Relaxed surfaces of CuZr4Se4S4 (F-43m)

Miller indices refer to the conventional cell with roughly a = 10.8 Å. A slab's termination, or an adsorbate's site, needn't be the most stable one. Unless it was free, the lattice is the bulk crystal's, which may come from another functional.

A (100) slab with O added as an adsorbate (Cu2OS8Se8Zr8), relaxed in r2SCAN with the first 13 atoms held:
27
Lattice="7.6146 0 0 0 7.6146 0 0 0 23.1252" pbc="T T F"
Se 2.035 0 6.065
Se 5.58 0 6.065
S 2.107 3.807 6.442
S 5.508 3.807 6.442
Zr 3.807 1.89 6.681
Zr 3.807 5.724 6.681
Cu 0 0 7.309
Se 0 1.9 8.907
Se 0 5.715 8.907
Zr 1.908 3.807 9.015
Zr 5.707 3.807 9.015
S 3.807 2.006 9.093
S 3.807 5.609 9.093
S 1.729 0 11.582
S 5.817 0 11.571
Se 5.717 3.807 11.626
Se 1.92 3.807 11.67
Zr 0.056 1.781 11.8
Zr 0.056 5.833 11.8
Cu 3.867 3.807 13.214
Zr 5.496 0 14.043
S 7.411 1.785 14.211
S 7.411 5.83 14.211
Se 3.771 1.831 14.518
Se 3.771 5.783 14.518
Zr 1.729 0 14.806
O 1.485 0 16.523
